Relaxed structures from a DFT study of these cases:
- a parallel bilayer of MoSe2 in AbA BcB stacking; at +1% biaxial strain, sites lettered from the bottom, anions in capitals
- a parallel bilayer of MoSe2 midway between AbA BcB and AbA CaC stacking; at +1% biaxial strain, sites lettered from the bottom, anions in capitals
- a parallel bilayer of MoSe2 in AbA AbA stacking; at +1% biaxial strain, sites lettered from the bottom, anions in capitals
- a parallel bilayer of MoSe2 sliding from AbA BcB to AbA CaC stacking; at +1% biaxial strain, sites lettered from the bottom, anions in capitals
- a parallel bilayer of MoSe2 with its upper layer shifted 1/6 of the cell's long diagonal from AbA AbA stacking; at +1% biaxial strain, sites lettered from the bottom, anions in capitals
- a parallel bilayer of MoSe2 with its upper layer shifted 5/12 of the cell's long diagonal from AbA AbA stacking; at +1% biaxial strain, sites lettered from the bottom, anions in capitals

They can include metastable forms, forms that only their symmetry keeps from distorting, and reference structures, such as a clean host or a free molecule. Many lattices were held, and may come from another functional.

A free-standing sheet (1 Mo and 2 Se atoms), relaxed in r2SCAN+rVV10:
3
Lattice="2.8884 -1.6676 0 2.8884 1.6676 0 0 0 18" pbc="T T F"
Se 0 0 7.351
Mo 1.926 0 9
Se 0 0 10.649

A free-standing sheet (2 Mo and 4 Se atoms), relaxed in r2SCAN+rVV10:
6
Lattice="2.8884 -1.6676 0 2.8884 1.6676 0 0 0 24" pbc="T T F"
Se 0 0 6.762
Mo 1.926 0 8.412
Se 0 0 10.063
Se 0 0 13.937
Mo 1.926 0 15.588
Se 0 0 17.238

A free-standing sheet (2 Mo and 4 Se atoms), relaxed in r2SCAN+rVV10 with the layers' lateral shift held:
6
Lattice="2.8884 -1.6676 0 2.8884 1.6676 0 0 0 24" pbc="T T F"
Se 0.003 0 6.896
Mo 1.926 0 8.546
Se 5.773 0 10.196
Se 0.966 0 13.804
Mo 2.888 0 15.454
Se 0.96 0 17.104

A free-standing sheet (2 Mo and 4 Se atoms), relaxed in r2SCAN+rVV10:
6
Lattice="2.8884 -1.6676 0 2.8884 1.6676 0 0 0 24" pbc="T T F"
Se 0 0 7.079
Mo 1.926 0 8.728
Se 0 0 10.379
Se 1.926 0 13.622
Mo 3.851 0 15.271
Se 1.926 0 16.921

A free-standing sheet (2 Mo and 4 Se atoms), relaxed in r2SCAN+rVV10 with the layers' lateral shift held:
6
Lattice="2.8884 -1.6676 0 2.8884 1.6676 0 0 0 24" pbc="T T F"
Se 5.775 0 7.049
Mo 1.926 0 8.698
Se 0.002 0 10.349
Se 2.406 0 13.652
Mo 4.333 0 15.302
Se 2.408 0 16.951

A free-standing sheet (2 Mo and 4 Se atoms), relaxed in r2SCAN+rVV10 with the layers' lateral shift held:
6
Lattice="2.8884 -1.6676 0 2.8884 1.6676 0 0 0 24" pbc="T T F"
Se 0 0 7.027
Mo 1.926 0 8.676
Se 0 0 10.326
Se 2.888 0 13.674
Mo 4.814 0 15.324
Se 2.888 0 16.973

A free-standing sheet (1 Mo and 2 Se atoms), relaxed in r2SCAN+rVV10:
3
Lattice="2.8682 -1.6676 0 2.8682 1.6676 0 0 0 18" pbc="T T F"
Se 5.736 0 7.347
Mo 1.914 0 9
Se 5.736 0 10.653

A free-standing sheet (1 Mo and 2 Se atoms), relaxed in r2SCAN+rVV10:
3
Lattice="2.9086 -1.6676 0 2.9086 1.6676 0 0 0 18" pbc="T T F"
Se 0.001 0 7.354
Mo 1.938 0 9
Se 0.001 0 10.646

A free-standing sheet (1 Mo and 2 Se atoms), relaxed in rev-vdW-DF2:
3
Lattice="2.8811 -1.6634 0 2.8811 1.6634 0 0 0 18" pbc="T T F"
Se 0 0 7.333
Mo 1.921 0 9
Se 0 0 10.667

A free-standing sheet (2 Mo and 4 Se atoms), relaxed in rev-vdW-DF2:
6
Lattice="2.8811 -1.6634 0 2.8811 1.6634 0 0 0 24" pbc="T T F"
Se 0 0 6.772
Mo 1.921 0 8.438
Se 0 0 10.107
Se 0 0 13.893
Mo 1.921 0 15.562
Se 0 0 17.228

A free-standing sheet (2 Mo and 4 Se atoms), relaxed in rev-vdW-DF2 with the layers' lateral shift held:
6
Lattice="2.8811 -1.6634 0 2.8811 1.6634 0 0 0 24" pbc="T T F"
Se 0.003 0 6.9
Mo 1.921 0 8.567
Se 5.759 0 10.236
Se 0.964 0 13.764
Mo 2.881 0 15.433
Se 0.957 0 17.1

A free-standing sheet (2 Mo and 4 Se atoms), relaxed in rev-vdW-DF2:
6
Lattice="2.8811 -1.6634 0 2.8811 1.6634 0 0 0 24" pbc="T T F"
Se 0 0 7.098
Mo 1.921 0 8.764
Se 0 0 10.434
Se 1.921 0 13.567
Mo 3.841 0 15.235
Se 1.921 0 16.902

A free-standing sheet (2 Mo and 4 Se atoms), relaxed in rev-vdW-DF2 with the layers' lateral shift held:
6
Lattice="2.8811 -1.6634 0 2.8811 1.6634 0 0 0 24" pbc="T T F"
Se 5.76 0 7.061
Mo 1.921 0 8.727
Se 0.002 0 10.396
Se 2.399 0 13.604
Mo 4.322 0 15.272
Se 2.402 0 16.939

A free-standing sheet (2 Mo and 4 Se atoms), relaxed in rev-vdW-DF2 with the layers' lateral shift held:
6
Lattice="2.8811 -1.6634 0 2.8811 1.6634 0 0 0 24" pbc="T T F"
Se 0 0 7.036
Mo 1.921 0 8.703
Se 0 0 10.371
Se 2.881 0 13.629
Mo 4.802 0 15.297
Se 2.881 0 16.964

A free-standing sheet (1 Mo and 2 Se atoms), relaxed in rev-vdW-DF2:
3
Lattice="2.8609 -1.6634 0 2.8609 1.6634 0 0 0 18" pbc="T T F"
Se 5.721 0 7.329
Mo 1.909 0 9
Se 5.721 0 10.671

A free-standing sheet (1 Mo and 2 Se atoms), relaxed in rev-vdW-DF2:
3
Lattice="2.9012 -1.6634 0 2.9012 1.6634 0 0 0 18" pbc="T T F"
Se 0.001 0 7.337
Mo 1.932 0 9
Se 0.001 0 10.663

A free-standing sheet (1 Mo and 2 Se atoms), relaxed in optB86b-vdW:
3
Lattice="2.8787 -1.662 0 2.8787 1.662 0 0 0 18" pbc="T T F"
Se 0 0 7.333
Mo 1.919 0 9
Se 0 0 10.667

A free-standing sheet (2 Mo and 4 Se atoms), relaxed in optB86b-vdW:
6
Lattice="2.8787 -1.662 0 2.8787 1.662 0 0 0 24" pbc="T T F"
Se 0 0 6.767
Mo 1.919 0 8.434
Se 0 0 10.103
Se 0 0 13.897
Mo 1.919 0 15.566
Se 0 0 17.233

A free-standing sheet (2 Mo and 4 Se atoms), relaxed in optB86b-vdW with the layers' lateral shift held:
6
Lattice="2.8787 -1.662 0 2.8787 1.662 0 0 0 24" pbc="T T F"
Se 0.003 0 6.895
Mo 1.919 0 8.562
Se 5.754 0 10.232
Se 0.963 0 13.768
Mo 2.878 0 15.437
Se 0.957 0 17.105

A free-standing sheet (2 Mo and 4 Se atoms), relaxed in optB86b-vdW:
6
Lattice="2.8787 -1.662 0 2.8787 1.662 0 0 0 24" pbc="T T F"
Se 0 0 7.09
Mo 1.919 0 8.757
Se 0 0 10.426
Se 1.919 0 13.574
Mo 3.838 0 15.243
Se 1.919 0 16.91

A free-standing sheet (2 Mo and 4 Se atoms), relaxed in optB86b-vdW with the layers' lateral shift held:
6
Lattice="2.8787 -1.662 0 2.8787 1.662 0 0 0 24" pbc="T T F"
Se 5.755 0 7.054
Mo 1.919 0 8.721
Se 0.002 0 10.39
Se 2.397 0 13.61
Mo 4.318 0 15.279
Se 2.4 0 16.946

A free-standing sheet (2 Mo and 4 Se atoms), relaxed in optB86b-vdW with the layers' lateral shift held:
6
Lattice="2.8787 -1.662 0 2.8787 1.662 0 0 0 24" pbc="T T F"
Se 0 0 7.029
Mo 1.919 0 8.697
Se 0 0 10.366
Se 2.879 0 13.634
Mo 4.798 0 15.303
Se 2.878 0 16.971

A free-standing sheet (1 Mo and 2 Se atoms), relaxed in optB86b-vdW:
3
Lattice="2.8585 -1.662 0 2.8585 1.662 0 0 0 18" pbc="T T F"
Se 5.716 0 7.329
Mo 1.907 0 9
Se 5.716 0 10.671

A free-standing sheet (1 Mo and 2 Se atoms), relaxed in optB86b-vdW:
3
Lattice="2.8988 -1.662 0 2.8988 1.662 0 0 0 18" pbc="T T F"
Se 0.001 0 7.337
Mo 1.931 0 9
Se 0.001 0 10.663

A free-standing sheet (2 Mo and 4 Se atoms), relaxed in LDA:
6
Lattice="2.8376 -1.6383 0 2.8376 1.6383 0 0 0 24" pbc="T T F"
Se 0 0 6.8
Mo 1.892 0 8.45
Se 0 0 10.101
Se 0 0 13.899
Mo 1.892 0 15.55
Se 0 0 17.2

A free-standing sheet (2 Mo and 4 Se atoms), relaxed in LDA with the layers' lateral shift held:
6
Lattice="2.8376 -1.6383 0 2.8376 1.6383 0 0 0 24" pbc="T T F"
Se 0.003 0 6.952
Mo 1.892 0 8.602
Se 5.672 0 10.254
Se 0.949 0 13.746
Mo 2.837 0 15.398
Se 0.943 0 17.048

A free-standing sheet (2 Mo and 4 Se atoms), relaxed in LDA:
6
Lattice="2.8376 -1.6383 0 2.8376 1.6383 0 0 0 24" pbc="T T F"
Se 0 0 7.191
Mo 1.892 0 8.84
Se 0 0 10.494
Se 1.892 0 13.507
Mo 3.784 0 15.159
Se 1.892 0 16.809

A free-standing sheet (2 Mo and 4 Se atoms), relaxed in LDA with the layers' lateral shift held:
6
Lattice="2.8376 -1.6383 0 2.8376 1.6383 0 0 0 24" pbc="T T F"
Se 5.673 0 7.15
Mo 1.892 0 8.799
Se 0.002 0 10.452
Se 2.363 0 13.549
Mo 4.257 0 15.2
Se 2.366 0 16.851

A free-standing sheet (2 Mo and 4 Se atoms), relaxed in LDA with the layers' lateral shift held:
6
Lattice="2.8376 -1.6383 0 2.8376 1.6383 0 0 0 24" pbc="T T F"
Se 5.675 0 7.116
Mo 1.892 0 8.766
Se 0.001 0 10.418
Se 2.838 0 13.582
Mo 4.729 0 15.234
Se 2.837 0 16.884

A free-standing sheet (1 Mo and 2 Se atoms), relaxed in LDA:
3
Lattice="2.8376 -1.6383 0 2.8376 1.6383 0 0 0 24" pbc="T T F"
Se 0 0 10.35
Mo 1.892 0 12
Se 0 0 13.65

A free-standing sheet (1 Mo and 2 Se atoms), relaxed in LDA:
3
Lattice="2.8178 -1.6383 0 2.8178 1.6383 0 0 0 18" pbc="T T F"
Se 5.635 0 7.346
Mo 1.88 0 9
Se 5.635 0 10.654

A free-standing sheet (1 Mo and 2 Se atoms), relaxed in LDA:
3
Lattice="2.8575 -1.6383 0 2.8575 1.6383 0 0 0 18" pbc="T T F"
Se 0.001 0 7.354
Mo 1.903 0 9
Se 0.001 0 10.646

A free-standing sheet (2 Mo and 4 Se atoms), relaxed in r2SCAN+rVV10 with the layers' lateral shift held:
6
Lattice="2.8884 -1.6676 0 2.8884 1.6676 0 0 0 24" pbc="T T F"
Se 2.888 1.664 6.971
Mo 1.926 0 8.62
Se 2.889 -1.664 10.271
Se 2.889 0.413 13.729
Mo 4.814 0.417 15.38
Se 2.888 0.421 17.029
